Relaxed crystal structures

Sr2CaAsN (Imma), relaxed in r2SCAN+rVV10:
{"group": "Imma", "cell": {"a": 7.135, "b": 9.408, "c": 7.241}, "sites": [["Sr", "8g", 0.25, 0.0301, 0.25], ["Ca", "4e", 0, 0.25, 0.9324], ["As", "4e", 0, 0.25, 0.5162], ["N", "4a", 0, 0, 0]]}

Ca2BeN2 (I4/mmm), relaxed in r2SCAN+rVV10:
{"group": "I4/mmm", "cell": {"a": 3.533, "c": 11.482}, "sites": [["Ca", "4e", 0, 0, 0.3444], ["Be", "2a", 0, 0, 0], ["N", "4e", 0, 0, 0.1336]]}

Ca2Mg3CdN4 (P3m1), relaxed in r2SCAN+rVV10:
{"group": "P3m1", "cell": {"a": 3.552, "c": 12.429}, "sites": [["Ca", "1a", 0, 0, 0], ["Ca", "1a", 0, 0, 0.4847], ["N", "1b", "1/3", "2/3", 0.1232], ["Mg", "1c", "2/3", "1/3", 0.1731], ["Mg", "1b", "1/3", "2/3", 0.3095], ["N", "1c", "2/3", "1/3", 0.3491], ["N", "1b", "1/3", "2/3", 0.5975], ["Cd", "1c", "2/3", "1/3", 0.6682], ["Mg", "1b", "1/3", "2/3", 0.8221], ["N", "1c", "2/3", "1/3", 0.8681]]}

Ca3N2 (P-3m1), relaxed in r2SCAN+rVV10:
{"group": "P-3m1", "cell": {"a": 3.88, "c": 6.486}, "sites": [["Ca", "1a", 0, 0, 0], ["Ca", "2d", "1/3", "2/3", 0.66], ["N", "2d", "1/3", "2/3", 0.2376]]}

CaMgBeN2 (P4/nmm), relaxed in r2SCAN+rVV10:
{"group": "P4/nmm", "origin": 2, "cell": {"a": 3.723, "c": 10.364}, "sites": [["Mg", "2a", 0.75, 0.25, 0], ["N", "2c", 0.25, 0.25, 0.0846], ["Be", "2c", 0.25, 0.25, 0.2328], ["N", "2c", 0.25, 0.25, 0.3785], ["Ca", "2c", 0.25, 0.25, 0.6047]]}

NaCaGaN2 (P2/m), relaxed in r2SCAN+rVV10:
{"group": "P2/m", "cell": {"a": 6.678, "b": 3.389, "c": 5.892, "beta": 84.14}, "sites": [["Ca", "1a", 0, 0, 0], ["Ca", "1e", 0.5, 0.5, 0], ["Ga", "2m", 0.3378, 0, 0.635], ["Na", "2n", 0.8443, 0.5, 0.6426], ["N", "2m", 0.3816, 0, 0.293], ["N", "2n", 0.8115, 0.5, 0.2307]]}

NaCaGaN2 (Ima2), relaxed in r2SCAN+rVV10:
{"group": "Ima2", "cell": {"a": 5.212, "b": 9.602, "c": 5.545}, "sites": [["Ga", "4a", 0, 0, 0], ["Ca", "4b", 0.25, 0.3582, 0.1102], ["Na", "4b", 0.25, 0.6674, 0.8457], ["N", "4b", 0.25, 0.1106, 0.1855], ["N", "4b", 0.25, 0.9068, 0.7784]]}

Ca3Mg3N4 (P3m1), relaxed in r2SCAN+rVV10:
{"group": "P3m1", "cell": {"a": 3.56, "c": 13.017}, "sites": [["Ca", "1a", 0, 0, 0], ["Ca", "1a", 0, 0, 0.4643], ["N", "1b", "1/3", "2/3", 0.1131], ["Mg", "1c", "2/3", "1/3", 0.1644], ["Mg", "1b", "1/3", "2/3", 0.2959], ["N", "1c", "2/3", "1/3", 0.3301], ["N", "1b", "1/3", "2/3", 0.5761], ["Ca", "1c", "2/3", "1/3", 0.653], ["Mg", "1b", "1/3", "2/3", 0.8335], ["N", "1c", "2/3", "1/3", 0.8648]]}

Ca3Mg3N4 (Pm), relaxed in r2SCAN+rVV10:
{"group": "Pm", "cell": {"a": 6.381, "b": 3.603, "c": 6.107, "beta": 89.05}, "sites": [["Ca", "1a", 0, 0, 0], ["Ca", "1b", 0.5181, 0.5, 0.0337], ["Ca", "1a", 0.3414, 0, 0.6588], ["Mg", "1b", 0.8395, 0.5, 0.657], ["Mg", "1a", 0.6874, 0, 0.3774], ["Mg", "1b", 0.1622, 0.5, 0.3592], ["N", "1a", 0.3449, 0, 0.2629], ["N", "1b", 0.8379, 0.5, 0.282], ["N", "1a", 0.6912, 0, 0.7495], ["N", "1b", 0.1459, 0.5, 0.7513]]}

Ca2BeN2 (C2/m), relaxed in r2SCAN+rVV10:
{"group": "C2/m", "cell": {"a": 11.317, "b": 4.745, "c": 7.526, "beta": 135.05}, "sites": [["Ca", "4i", 0.168, 0, 0.7999], ["Ca", "4i", 0.5987, 0, 0.3916], ["Be", "4i", 0.1214, 0, 0.0928], ["N", "4i", 0.3119, 0, 0.2192], ["N", "4i", 0.0575, 0, 0.2358]]}

Ca2BeN2 (Ibam), relaxed in r2SCAN+rVV10:
{"group": "Ibam", "cell": {"a": 5.249, "b": 9.723, "c": 4.74}, "sites": [["Ca", "8j", 0.1773, 0.3557, 0], ["Be", "4a", 0, 0, 0.25], ["N", "8j", 0.1902, 0.1, 0]]}
